Relaxed surfaces of BeMg15Si15SnAs24P8 (P1)

Miller indices refer to the conventional cell with roughly a = 12.1 Å, b = 11.7 Å, c = 11.6 Å, alpha = 90.0°, beta = 118.2°, gamma = 90.0°. A slab's termination, or an adsorbate's site, needn't be the most stable one. Unless it was free, the lattice is the bulk crystal's, which may come from another functional.

A (102) slab (72 As, 3 Be, 45 Mg, 24 P, 45 Si and 3 Sn atoms), relaxed in r2SCAN with the first 64 atoms held:
192
Lattice="11.6794 0 0 -0.0076 31.4412 0 0 0 24.6291" pbc="T T F"
As 4.432 9.776 11.116
As 10.277 25.423 11.144
As 4.695 5.749 11.248
Mg 2.926 7.667 11.203
Mg 8.761 7.753 11.228
As 10.258 9.869 11.179
Si 8.81 11.722 11.248
Mg 8.753 23.328 11.197
As 4.441 25.546 11.163
Mg 2.927 3.757 11.349
As 10.491 5.792 11.313
Si 2.984 11.644 11.274
P 4.144 13.597 11.298
P 10.011 13.654 11.305
Si 2.973 15.536 11.311
Si 8.815 15.587 11.285
As 10.354 21.27 11.309
Mg 2.906 23.466 11.287
Si 8.854 27.286 11.277
Si 2.995 27.394 11.297
P 10.147 29.107 11.26
P 4.186 29.321 11.3
Si 2.993 31.243 11.313
As 10.374 1.827 11.445
Mg 8.753 3.844 11.363
As 4.431 17.386 11.436
As 10.114 17.576 11.435
Mg 2.909 19.498 11.358
Be 8.737 19.485 11.424
As 4.605 21.491 11.352
Sn 8.812 31.224 11.355
As 4.485 1.623 11.483
As 7.436 11.465 13.129
As 1.463 15.604 13.123
As 7.357 15.551 13.125
P 7.239 19.364 13.136
As 1.499 31.252 13.141
Mg 0.033 13.443 13.19
Mg 5.8 13.471 13.219
Si 5.979 17.44 13.221
Si 0.001 17.468 13.246
As 7.562 27.184 13.248
Mg 5.84 29.153 13.238
Si 0.057 1.656 13.32
P 1.268 3.577 13.319
P 7.081 3.592 13.268
Si 0.091 5.509 13.281
Si 5.91 5.528 13.267
Mg 0.057 9.447 13.278
Mg 5.807 9.441 13.287
As 1.743 11.455 13.276
P 1.235 19.35 13.276
Si 0.014 21.248 13.273
Si 5.955 21.255 13.258
Mg 5.825 25.238 13.343
Mg 11.669 25.231 13.333
As 1.721 27.197 13.282
Mg 11.659 29.148 13.278
Si 5.916 1.657 13.371
As 1.56 7.343 13.391
As 7.372 7.359 13.4
As 1.469 23.107 13.412
As 7.346 23.146 13.366
As 7.368 31.237 13.513
As 10.385 13.961 6.88
As 4.539 14.221 6.938
As 4.498 29.929 6.88
As 10.43 29.992 6.943
As 4.939 9.966 7.066
P 10.228 17.553 7.052
As 4.905 25.627 7.094
As 10.795 25.732 7.105
P 4.186 2.153 7.18
P 10.077 2.198 7.212
As 10.428 9.545 7.247
P 4.211 17.846 7.216
As 4.611 5.858 7.336
As 10.544 21.711 7.268
As 4.653 21.486 7.422
As 10.239 6.035 7.472
Mg 9.154 11.739 7.596
Mg 3.376 27.622 7.6
Mg 3.288 8.121 7.743
Mg 3.415 11.938 7.668
Mg 9.269 27.719 7.673
Si 3.379 0.16 7.793
Si 9.24 0.211 7.792
Si 9.295 15.679 7.752
Si 3.377 15.876 7.828
Mg 3.29 23.745 7.795
Mg 9.116 23.893 7.755
Sn 9.164 19.636 7.862
Si 3.339 4.034 7.955
Si 9.166 4.041 8.005
Be 9.07 7.929 8.019
Si 3.326 19.695 7.996
As 7.407 0.01 9.174
Mg 0.01 1.976 9.196
Mg 5.758 1.97 9.206
As 1.427 4.12 9.179
As 7.253 4.055 9.202
P 7.236 7.913 9.178
Si 11.613 9.745 9.225
Si 5.876 9.805 9.163
Mg 5.823 17.678 9.219
As 1.403 19.773 9.202
Si 0.009 25.506 9.214
Si 5.829 25.503 9.2
Mg 0.008 29.441 9.228
Mg 5.736 29.415 9.215
Si 5.974 6.039 9.267
Si 0.054 6.059 9.319
P 1.284 7.913 9.305
Mg 11.586 13.708 9.251
Mg 5.758 13.796 9.281
As 7.557 15.732 9.305
Mg 11.617 17.635 9.253
Si 0.009 21.707 9.327
P 7.103 23.593 9.293
As 1.7 0.03 9.381
As 1.454 11.62 9.39
As 7.299 11.701 9.402
As 1.658 15.717 9.378
Si 5.928 21.683 9.406
P 1.253 23.58 9.354
As 1.527 27.343 9.425
As 7.342 27.345 9.422
As 7.315 19.749 9.623
As 4.429 5.541 15.131
As 10.254 5.455 15.125
As 4.661 17.243 15.15
As 4.447 21.261 15.132
As 10.313 1.287 15.209
As 10.463 17.241 15.236
As 10.239 21.323 15.16
Si 8.806 26.969 15.246
As 4.582 1.511 15.302
Mg 8.685 3.371 15.293
P 10.164 9.108 15.256
P 4.208 9.303 15.268
Si 3.004 11.195 15.272
Sn 8.793 11.178 15.346
Mg 2.92 15.313 15.304
Mg 2.869 19.19 15.279
Mg 8.709 19.222 15.269
Si 2.908 23.107 15.348
Si 8.73 23.176 15.332
P 4.165 25.03 15.271
P 10.02 25.08 15.256
Si 2.961 26.92 15.279
As 10.044 29.016 15.349
Be 8.816 30.962 15.302
Mg 2.839 3.481 15.362
Si 8.775 7.315 15.358
Si 2.938 7.386 15.355
As 4.354 13.151 15.373
As 10.29 13.31 15.408
Mg 8.713 15.342 15.386
As 4.344 28.87 15.421
Mg 2.868 30.995 15.382
Si 6.331 28.966 16.514
Si 0.498 13.281 16.638
Si 0.3 28.984 16.558
Si 6.411 1.364 16.72
Si 6.179 13.233 16.721
Si 0.538 17.079 16.749
Si 6.333 17.082 16.744
Si 0.377 1.27 16.754
Mg 0.326 24.791 16.804
Mg 6.158 24.841 16.83
Mg 0.444 5.255 16.935
Mg 6.321 5.265 16.929
Mg 0.421 9.063 16.867
Mg 6.146 9.116 16.908
Mg 0.486 20.992 16.911
Mg 6.339 21.015 16.925
P 7.405 30.836 17.048
As 1.674 11.38 17.221
As 1.526 27.117 17.151
As 7.485 27.104 17.196
P 1.411 15.13 17.391
P 7.114 15.107 17.409
P 1.244 30.776 17.386
As 2.055 7.188 17.474
As 7.843 7.254 17.462
As 7.329 11.419 17.524
As 2.02 22.968 17.468
As 7.846 23.016 17.456
As 1.523 2.949 17.629
As 1.687 18.746 17.633
As 7.514 18.738 17.613
As 7.502 3.023 17.677
